Relaxed crystal structures

Sr3Ga2O6 (Cmce), relaxed in r2SCAN:
{"group": "Cmce", "cell": {"a": 5.758, "b": 20.546, "c": 5.781}, "sites": [["Sr", "4a", 0, 0, 0], ["Sr", "8f", 0, 0.1841, 0.9847], ["Ga", "8f", 0, 0.1097, 0.4418], ["O", "8e", 0.25, 0.0825, 0.25], ["O", "8f", 0, 0.0869, 0.735], ["O", "8f", 0, 0.2003, 0.4287]]}
